Relaxed structures: P-43m Cu3TaSe4(110) on P63/mmc LiO(10-12)

2 cells of Cu3TaSe4(110) on 3 of LiO(10-12), with [1-1-1] along [1-210]; the film is strained by +1.1% and −4.4% in the plane and +1.6% along its normal. The learned potential PET-MAD placed the film on the substrate, for up to three pairs of terminations. DFT then relaxed up to 6 Å on each side of the interface, with the rest of the substrate held and the rest of the film rigid, and the same atoms of each slab alone.

The interface (30 Cu, 96 Li, 96 O, 40 Se and 10 Ta atoms), relaxed in r2SCAN+rVV10:
272
Lattice="-9.3014 0 0 -3.1005 -9.2752 0 0 0 51.2" pbc="T T F"
O -9.299 -8.118 6.515
O -6.198 -8.118 6.515
O -3.098 -8.118 6.515
Li -7.743 -4.009 6.741
Li -4.643 -4.009 6.741
Li -1.542 -4.009 6.741
O -9.292 -3.04 7.003
O -6.191 -3.04 7.003
O -3.091 -3.04 7.003
Li -7.757 -1.396 7.162
Li -4.657 -1.396 7.162
Li -1.556 -1.396 7.162
O -9.304 -0.16 7.275
O -6.203 -0.16 7.275
O -3.103 -0.16 7.275
Li -10.851 -8.326 7.394
Li -7.75 -8.326 7.394
Li -4.65 -8.326 7.394
Li -9.297 -6.481 7.434
Li -6.197 -6.481 7.434
Li -3.096 -6.481 7.434
O -9.295 -4.374 7.773
O -6.195 -4.374 7.773
O -3.094 -4.374 7.773
O -10.847 -6.6 8.599
O -7.747 -6.6 8.599
O -4.646 -6.6 8.599
Li -9.299 -2.637 8.909
Li -6.198 -2.637 8.909
Li -3.098 -2.637 8.909
O -7.749 -1.517 9.249
O -4.648 -1.517 9.249
O -1.548 -1.517 9.249
Li -9.306 -0.054 9.283
Li -6.206 -0.054 9.283
Li -3.105 -0.054 9.283
O -10.852 -7.882 9.417
O -7.751 -7.882 9.417
O -4.651 -7.882 9.417
Li -10.855 -4.728 9.373
Li -7.755 -4.728 9.373
Li -4.654 -4.728 9.373
Li -9.301 -6.793 9.767
Li -6.201 -6.793 9.767
Li -3.1 -6.793 9.767
O -7.749 -2.787 10.096
O -4.649 -2.787 10.096
O -1.548 -2.787 10.096
O -9.3 -5.082 10.714
O -6.199 -5.082 10.714
O -3.099 -5.082 10.714
Li -7.751 -1.076 11.139
Li -4.651 -1.076 11.139
Li -1.55 -1.076 11.139
O -9.301 -9.205 11.423
O -6.201 -9.205 11.423
O -3.101 -9.205 11.423
Li -10.852 -7.773 11.504
Li -7.751 -7.773 11.504
Li -4.651 -7.773 11.504
Li -9.301 -3.135 11.504
Li -6.201 -3.135 11.504
Li -3.1 -3.135 11.504
O -9.301 -6.341 11.585
O -6.201 -6.341 11.585
O -3.1 -6.341 11.585
Li -10.852 -5.195 11.869
Li -7.751 -5.195 11.869
Li -4.651 -5.195 11.869
O -9.301 -1.185 12.315
O -6.201 -1.185 12.315
O -3.1 -1.185 12.315
O -7.751 -3.531 12.883
O -4.651 -3.531 12.883
O -1.55 -3.531 12.883
Li -9.301 -8.796 13.328
Li -6.201 -8.796 13.328
Li -3.1 -8.796 13.328
O -10.852 -7.651 13.613
O -7.751 -7.651 13.613
O -4.651 -7.651 13.613
Li -9.301 -6.218 13.693
Li -6.201 -6.218 13.693
Li -3.1 -6.218 13.693
Li -7.751 -1.581 13.693
Li -4.651 -1.581 13.693
Li -1.55 -1.581 13.693
O -10.852 -4.786 13.774
O -7.751 -4.786 13.774
O -4.651 -4.786 13.774
Li -9.301 -3.64 14.058
Li -6.201 -3.64 14.058
Li -3.1 -3.64 14.058
O -10.852 -8.906 14.504
O -7.751 -8.906 14.504
O -4.651 -8.906 14.504
O -9.301 -1.976 15.072
O -6.201 -1.976 15.072
O -3.1 -1.976 15.072
Li -10.852 -7.242 15.518
Li -7.751 -7.242 15.518
Li -4.651 -7.242 15.518
O -9.301 -6.096 15.802
O -6.201 -6.096 15.802
O -3.101 -6.096 15.802
Li -10.852 -4.664 15.883
Li -7.751 -4.664 15.883
Li -4.651 -4.664 15.883
Li -9.301 -0.026 15.883
Li -6.201 -0.026 15.883
Li -3.1 -0.026 15.883
O -9.301 -3.232 15.963
O -6.201 -3.232 15.963
O -3.1 -3.232 15.963
Li -7.751 -2.086 16.247
Li -4.651 -2.086 16.247
Li -1.55 -2.086 16.247
O -9.301 -7.351 16.693
O -6.201 -7.351 16.693
O -3.1 -7.351 16.693
O -7.751 -0.422 17.261
O -4.651 -0.422 17.261
O -1.55 -0.422 17.261
Li -9.301 -5.687 17.707
Li -6.201 -5.687 17.707
Li -3.1 -5.687 17.707
O -7.751 -4.541 17.991
O -4.651 -4.541 17.991
O -1.55 -4.541 17.991
Li -10.852 -7.747 18.072
Li -7.751 -7.747 18.072
Li -4.651 -7.747 18.072
Li -9.301 -3.109 18.072
Li -6.201 -3.109 18.072
Li -3.1 -3.109 18.072
O -7.751 -1.677 18.153
O -4.651 -1.677 18.153
O -1.55 -1.677 18.153
Li -9.301 -0.531 18.437
Li -6.201 -0.531 18.437
Li -3.101 -0.531 18.437
O -10.855 -5.788 18.878
O -7.74 -5.786 18.88
O -4.652 -5.788 18.879
O -9.3 -8.109 19.455
O -6.189 -8.108 19.477
O -3.116 -8.105 19.469
Li -4.666 -4.126 19.848
Li -1.552 -4.115 19.848
Li -7.725 -4.117 19.864
O -9.291 -3.02 20.161
O -6.191 -2.995 20.21
O -3.116 -3.023 20.175
Li -4.687 -1.553 20.249
Li -1.53 -1.559 20.241
Li -9.279 -6.178 20.263
Li -3.106 -6.176 20.292
Li -7.737 -1.559 20.302
O -9.317 -0.101 20.317
O -6.203 -0.102 20.306
O -3.091 -0.112 20.31
Li -6.2 -6.178 20.356
Li -10.865 -8.254 20.63
Li -7.751 -8.243 20.623
Li -4.645 -8.233 20.666
O -9.284 -4.28 21.016
O -3.129 -4.261 21.068
O -6.168 -4.221 21.114
O -10.88 -6.57 21.747
O -7.721 -6.572 21.735
O -4.646 -6.452 21.822
Li -9.262 -2.559 22.11
Li -3.146 -2.526 22.05
Li -10.776 -4.571 22.24
O -1.561 -1.491 22.218
Li -4.651 -4.506 22.28
Li -7.78 -4.436 22.327
Li -6.197 -2.512 22.251
O -7.738 -1.387 22.277
O -4.645 -1.374 22.304
Li -3.117 -0.077 22.321
Li -9.262 -0.181 22.415
Li -6.25 -0.109 22.37
O -10.868 -7.898 22.516
O -7.743 -7.902 22.497
O -4.682 -7.799 22.548
Li -9.3 -6.944 22.869
Li -3.088 -6.934 22.954
O -1.564 -2.786 23.007
Li -6.265 -6.942 23.098
O -7.771 -2.653 23.119
O -4.605 -2.475 23.366
Se -9.036 -5.186 24.535
Cu -2.282 -2.752 24.758
Cu -4.458 -1.138 24.844
Se -2.176 -0.28 24.828
Se -8.905 -8.939 26.285
Cu -8.281 -6.46 26.422
Se -5.855 -6.233 26.526
Ta -9.722 -3.994 26.514
Ta -6.5 -8.562 26.618
Se -8.753 -1.798 26.606
Se -2.887 -3.853 26.726
Cu -1.809 -1.615 26.95
Se -8.894 -5.239 28.473
Cu -5.109 -0.502 28.505
Se -2.694 -7.443 28.591
Cu -5.102 -7.295 28.58
Cu -1.946 -5.141 28.614
Cu -8.195 -2.909 28.635
Se -5.787 -2.831 28.616
Se -2.71 -0.345 28.727
Cu -11.301 -8.639 30.603
Se -8.898 -8.623 30.602
Se -5.934 -6.29 30.6
Ta -3.491 -6.294 30.602
Cu -5.101 -4.001 30.603
Se -2.697 -3.985 30.602
Se -9.034 -1.652 30.6
Ta -6.591 -1.656 30.602
Cu -5.097 -7.432 32.594
Se -2.691 -7.443 32.608
Se -8.891 -5.125 32.631
Cu -1.994 -5.111 32.641
Cu -8.197 -2.794 32.594
Se -5.791 -2.805 32.608
Cu -5.095 -0.473 32.641
Se -2.69 -0.488 32.631
Se -9.034 -8.608 34.635
Ta -6.591 -8.613 34.637
Cu -8.201 -6.32 34.638
Se -5.797 -6.304 34.637
Ta -9.692 -3.975 34.637
Se -2.833 -3.971 34.635
Se -8.898 -1.666 34.637
Cu -2 -1.683 34.638
Se -8.892 -5.124 36.643
Cu -1.996 -5.113 36.629
Cu -5.097 -0.475 36.629
Se -2.691 -0.487 36.643
Cu -5.095 -7.43 36.676
Se -2.69 -7.444 36.666
Cu -8.195 -2.792 36.676
Se -5.79 -2.807 36.666
Cu -11.301 -8.639 38.673
Se -8.898 -8.623 38.672
Se -5.934 -6.29 38.67
Ta -3.491 -6.294 38.672
Cu -5.101 -4.001 38.673
Se -2.697 -3.985 38.672
Se -9.034 -1.652 38.67
Ta -6.591 -1.656 38.672
Cu -1.911 -5.136 40.646
Cu -5.011 -0.499 40.646
Se -2.688 -7.439 40.672
Cu -5.111 -7.341 40.722
Se -8.828 -5.073 40.75
Se -5.788 -2.802 40.672
Cu -8.211 -2.704 40.722
Se -2.627 -0.436 40.75
Se -9.084 -8.588 42.515
Se -2.883 -3.95 42.515
Cu -8.174 -6.33 42.72
Cu -1.973 -1.692 42.72
Ta -6.595 -8.63 42.768
Se -5.762 -6.367 42.842
Ta -9.696 -3.993 42.768
Se -8.863 -1.73 42.842
Cu -2.104 -5.434 44.118
Cu -5.205 -0.796 44.118
Se -9.178 -5.402 44.727
Se -2.977 -0.764 44.727

The strained slab of P-43m Cu3TaSe4(110) alone (30 Cu, 40 Se and 10 Ta atoms), relaxed in r2SCAN+rVV10:
80
Lattice="-9.3014 0 0 -3.1005 -9.2752 0 0 0 33.6" pbc="T T F"
Se -8.925 -5.122 6.728
Se -2.937 -0.667 6.753
Cu -5.191 -0.676 7.264
Se -8.822 -1.637 8.533
Se -5.676 -6.373 8.615
Ta -9.694 -3.967 8.628
Ta -6.605 -8.585 8.709
Cu -8.061 -6.201 8.672
Se -2.811 -3.948 8.756
Cu -2.014 -1.677 8.763
Se -9.09 -8.463 8.853
Cu -0.269 -0.534 10.513
Cu -5.101 -7.37 10.728
Se -2.659 -7.384 10.746
Se -8.835 -5.047 10.683
Cu -1.939 -4.987 10.73
Cu -8.186 -2.711 10.665
Cu -5.151 -0.429 10.72
Se -5.784 -2.771 10.764
Se -2.728 -0.436 10.784
Cu -11.307 -8.614 12.764
Se -8.903 -8.598 12.763
Se -5.939 -6.265 12.762
Ta -3.497 -6.269 12.763
Cu -5.106 -3.977 12.764
Se -2.703 -3.96 12.763
Se -9.04 -1.627 12.762
Ta -6.597 -1.631 12.763
Cu -5.103 -7.407 14.755
Se -2.697 -7.418 14.769
Se -8.897 -5.101 14.792
Cu -2 -5.086 14.803
Cu -8.203 -2.77 14.755
Se -5.797 -2.781 14.769
Se -2.696 -0.463 14.792
Cu -5.101 -0.449 14.803
Se -9.04 -8.584 16.797
Ta -6.597 -8.588 16.798
Cu -8.207 -6.295 16.799
Se -5.803 -6.279 16.798
Ta -9.698 -3.95 16.798
Se -2.839 -3.946 16.797
Cu -2.006 -1.658 16.799
Se -8.903 -1.641 16.798
Cu -5.101 -7.405 18.838
Se -2.696 -7.42 18.827
Se -8.898 -5.1 18.804
Cu -2.002 -5.088 18.79
Cu -8.201 -2.767 18.838
Se -5.796 -2.782 18.827
Cu -5.103 -0.451 18.79
Se -2.697 -0.462 18.804
Cu -11.307 -8.614 20.834
Se -8.903 -8.598 20.833
Se -5.939 -6.265 20.832
Ta -3.497 -6.269 20.833
Cu -5.106 -3.977 20.834
Se -2.703 -3.96 20.833
Se -9.04 -1.627 20.832
Ta -6.597 -1.631 20.833
Se -2.694 -7.415 22.833
Cu -1.916 -5.112 22.807
Se -5.794 -2.777 22.833
Cu -5.017 -0.474 22.807
Cu -5.117 -7.317 22.883
Se -8.834 -5.049 22.911
Cu -8.217 -2.679 22.883
Se -2.633 -0.411 22.911
Se -9.09 -8.563 24.676
Se -2.889 -3.926 24.676
Ta -6.601 -8.606 24.929
Cu -8.18 -6.305 24.881
Ta -9.702 -3.968 24.929
Cu -1.979 -1.667 24.881
Se -5.768 -6.342 25.003
Se -8.869 -1.705 25.003
Cu -2.11 -5.409 26.279
Cu -5.21 -0.772 26.279
Se -9.184 -5.377 26.889
Se -2.983 -0.74 26.889

The interface (30 Cu, 96 Li, 96 O, 40 Se and 10 Ta atoms), relaxed in r2SCAN+rVV10:
272
Lattice="-9.3014 0 0 -3.1005 -9.2752 0 0 0 53.76" pbc="T T F"
O -10.848 -4.707 7.269
O -7.748 -4.707 7.269
O -4.647 -4.707 7.269
Li -9.362 -6.878 7.48
Li -6.262 -6.878 7.48
Li -3.161 -6.878 7.48
Li -9.3 -3.834 7.485
Li -6.2 -3.834 7.485
Li -3.099 -3.834 7.485
O -10.9 -5.944 8.139
O -7.8 -5.944 8.139
O -4.699 -5.944 8.139
O -9.287 -8.188 8.811
O -6.186 -8.188 8.811
O -3.086 -8.188 8.811
Li -7.752 -4.292 9.191
Li -4.652 -4.292 9.191
Li -1.551 -4.292 9.191
O -9.298 -3.069 9.352
O -6.198 -3.069 9.352
O -3.097 -3.069 9.352
O -9.306 -0.236 9.526
O -6.206 -0.236 9.526
O -3.105 -0.236 9.526
Li -7.762 -1.498 9.557
Li -4.662 -1.498 9.557
Li -1.562 -1.498 9.557
Li -9.295 -6.314 9.678
Li -6.195 -6.314 9.678
Li -3.094 -6.314 9.678
Li -10.843 -8.313 9.781
Li -7.743 -8.313 9.781
Li -4.642 -8.313 9.781
O -9.305 -4.284 10.292
O -6.205 -4.284 10.292
O -3.104 -4.284 10.292
O -10.846 -6.626 10.928
O -7.746 -6.626 10.928
O -4.645 -6.626 10.928
Li -9.302 -2.638 11.302
Li -6.202 -2.638 11.302
Li -3.101 -2.638 11.302
O -7.75 -1.504 11.59
O -4.65 -1.504 11.59
O -1.55 -1.504 11.59
Li -9.305 -0.056 11.63
Li -6.205 -0.056 11.63
Li -3.104 -0.056 11.63
Li -10.856 -4.7 11.731
Li -7.755 -4.7 11.731
Li -4.655 -4.7 11.731
O -10.85 -7.906 11.754
O -7.75 -7.906 11.754
O -4.649 -7.906 11.754
Li -9.3 -6.786 12.082
Li -6.199 -6.786 12.082
Li -3.099 -6.786 12.082
O -7.751 -2.74 12.482
O -4.651 -2.74 12.482
O -1.55 -2.74 12.482
O -9.301 -5.086 13.05
O -6.201 -5.086 13.05
O -3.1 -5.086 13.05
Li -7.751 -1.076 13.496
Li -4.651 -1.076 13.496
Li -1.55 -1.076 13.496
O -9.301 -9.205 13.78
O -6.201 -9.205 13.78
O -3.101 -9.205 13.78
Li -10.852 -7.773 13.861
Li -7.751 -7.773 13.861
Li -4.651 -7.773 13.861
O -9.301 -6.341 13.941
O -6.201 -6.341 13.941
O -3.1 -6.341 13.941
Li -9.301 -3.135 13.861
Li -6.201 -3.135 13.861
Li -3.1 -3.135 13.861
Li -10.852 -5.195 14.226
Li -7.751 -5.195 14.226
Li -4.651 -5.195 14.226
O -9.301 -1.185 14.671
O -6.201 -1.185 14.671
O -3.1 -1.185 14.671
O -7.751 -3.531 15.239
O -4.651 -3.531 15.239
O -1.55 -3.531 15.239
Li -9.301 -8.796 15.685
Li -6.201 -8.796 15.685
Li -3.1 -8.796 15.685
O -10.852 -7.651 15.969
O -7.751 -7.651 15.969
O -4.651 -7.651 15.969
Li -9.301 -6.218 16.05
Li -6.201 -6.218 16.05
Li -3.1 -6.218 16.05
Li -7.751 -1.581 16.05
Li -4.651 -1.581 16.05
Li -1.55 -1.581 16.05
O -10.852 -4.786 16.131
O -7.751 -4.786 16.131
O -4.651 -4.786 16.131
Li -9.301 -3.64 16.415
Li -6.201 -3.64 16.415
Li -3.1 -3.64 16.415
O -10.852 -8.906 16.86
O -7.751 -8.906 16.86
O -4.651 -8.906 16.86
O -9.301 -1.976 17.429
O -6.201 -1.976 17.429
O -3.1 -1.976 17.429
Li -10.852 -7.242 17.874
Li -7.751 -7.242 17.874
Li -4.651 -7.242 17.874
O -9.301 -6.096 18.158
O -6.201 -6.096 18.158
O -3.101 -6.096 18.158
Li -10.852 -4.664 18.239
Li -7.751 -4.664 18.239
Li -4.651 -4.664 18.239
Li -9.301 -0.026 18.239
Li -6.201 -0.026 18.239
Li -3.1 -0.026 18.239
O -9.301 -3.232 18.32
O -6.201 -3.232 18.32
O -3.1 -3.232 18.32
Li -7.751 -2.086 18.604
Li -4.651 -2.086 18.604
Li -1.55 -2.086 18.604
O -9.301 -7.351 19.05
O -6.201 -7.351 19.05
O -3.1 -7.351 19.05
O -7.751 -0.422 19.618
O -4.651 -0.422 19.618
O -1.55 -0.422 19.618
Li -9.312 -5.695 20.054
Li -6.21 -5.702 20.069
Li -3.111 -5.7 20.056
O -1.563 -4.56 20.349
O -7.766 -4.544 20.335
O -4.659 -4.568 20.351
Li -9.315 -3.086 20.388
Li -6.218 -3.097 20.398
Li -3.118 -3.096 20.398
Li -10.85 -7.746 20.493
Li -7.769 -7.745 20.491
Li -4.668 -7.736 20.493
O -7.771 -1.685 20.476
O -4.653 -1.684 20.481
O -1.562 -1.683 20.483
Li -9.315 -0.511 20.796
Li -6.207 -0.531 20.776
Li -3.108 -0.516 20.804
O -7.769 -5.78 21.233
O -10.854 -5.795 21.253
O -4.663 -5.805 21.258
O -9.329 -8.157 21.872
O -6.219 -8.14 21.925
O -3.155 -8.13 21.907
Li -7.794 -4.062 22.178
Li -4.69 -4.079 22.175
Li -1.566 -4.063 22.173
O -6.229 -2.933 22.52
Li -7.768 -1.583 22.521
Li -1.572 -1.591 22.541
Li -9.25 -6.207 22.618
Li -3.065 -6.182 22.59
O -3.126 -2.978 22.555
O -9.339 -2.936 22.551
Li -4.679 -1.606 22.553
O -6.242 -0.207 22.634
Li -6.341 -6.167 22.699
O -9.354 -0.172 22.681
O -3.114 -0.186 22.699
Li -4.692 -8.38 23.142
Li -7.81 -8.465 23.15
Li -10.87 -8.42 23.162
O -9.342 -4.176 23.424
O -6.266 -4.16 23.398
O -3.146 -4.237 23.399
O -7.839 -6.309 24.118
O -10.952 -6.607 24.203
O -4.743 -6.568 24.323
Li -4.744 -4.605 24.394
Li -1.615 -4.535 24.434
Li -7.786 -4.454 24.48
O -7.915 -7.665 24.802
O -11.082 -7.927 24.98
Li -9.39 -6.769 25.206
Li -3.229 -6.9 25.31
Li -6.392 -7.006 25.39
O -4.965 -5.95 25.742
Cu -10.362 -8.588 26.666
Se -5.113 -0.441 26.806
Se -10.828 -4.84 26.912
Cu -3.863 -5.008 26.969
Se -7.826 -6.196 28.735
Se -4.948 -3.873 28.749
Ta -8.773 -8.43 28.78
Ta -2.485 -3.679 28.834
Cu -4.255 -1.534 28.803
Se -1.828 -1.375 28.816
Se -11.241 -8.225 28.873
Cu -10.207 -6.027 28.963
Cu -4.115 -4.882 30.812
Se -7.971 -2.531 30.835
Cu -1.083 -2.447 30.844
Se -4.886 -0.282 30.812
Cu -7.28 -0.197 30.804
Cu -7.275 -7.22 30.853
Se -4.859 -7.195 30.855
Se -1.714 -4.798 30.87
Se -11.072 -8.355 32.843
Cu -4.174 -8.371 32.845
Se -8.107 -6.022 32.842
Ta -5.665 -6.026 32.843
Cu -7.274 -3.734 32.845
Se -4.87 -3.717 32.843
Ta -8.765 -1.389 32.843
Se -1.907 -1.385 32.842
Cu -7.271 -7.164 34.835
Se -4.865 -7.176 34.849
Se -7.965 -2.538 34.849
Cu -1.07 -2.527 34.835
Se -1.763 -4.858 34.872
Cu -4.168 -4.843 34.883
Cu -7.269 -0.206 34.883
Se -4.864 -0.22 34.872
Se -11.208 -8.341 36.877
Ta -8.765 -8.345 36.878
Cu -10.375 -6.053 36.88
Se -7.971 -6.036 36.879
Se -5.007 -3.703 36.877
Ta -2.564 -3.707 36.878
Cu -4.174 -1.415 36.88
Se -1.77 -1.399 36.879
Cu -7.269 -7.162 38.918
Se -4.864 -7.177 38.907
Se -1.764 -4.857 38.885
Cu -4.17 -4.845 38.87
Se -7.964 -2.539 38.907
Cu -1.068 -2.525 38.918
Cu -7.271 -0.208 38.87
Se -4.865 -0.219 38.885
Se -11.072 -8.355 40.913
Cu -4.174 -8.371 40.915
Se -8.107 -6.022 40.912
Ta -5.665 -6.026 40.913
Cu -7.274 -3.734 40.915
Se -4.87 -3.717 40.913
Ta -8.765 -1.389 40.913
Se -1.907 -1.385 40.912
Se -4.862 -7.172 42.913
Cu -4.084 -4.869 42.888
Se -7.962 -2.534 42.913
Cu -7.185 -0.231 42.888
Cu -7.285 -7.074 42.964
Se -1.7 -4.806 42.991
Cu -1.083 -2.436 42.964
Se -4.801 -0.168 42.991
Se -11.258 -8.32 44.757
Se -5.057 -3.683 44.757
Ta -8.769 -8.363 45.01
Cu -10.348 -6.062 44.961
Ta -2.568 -3.725 45.01
Cu -4.147 -1.424 44.961
Se -7.936 -6.099 45.084
Se -1.735 -1.462 45.084
Cu -4.278 -5.166 46.359
Cu -7.379 -0.529 46.359
Se -2.05 -5.134 46.969
Se -5.151 -0.497 46.969
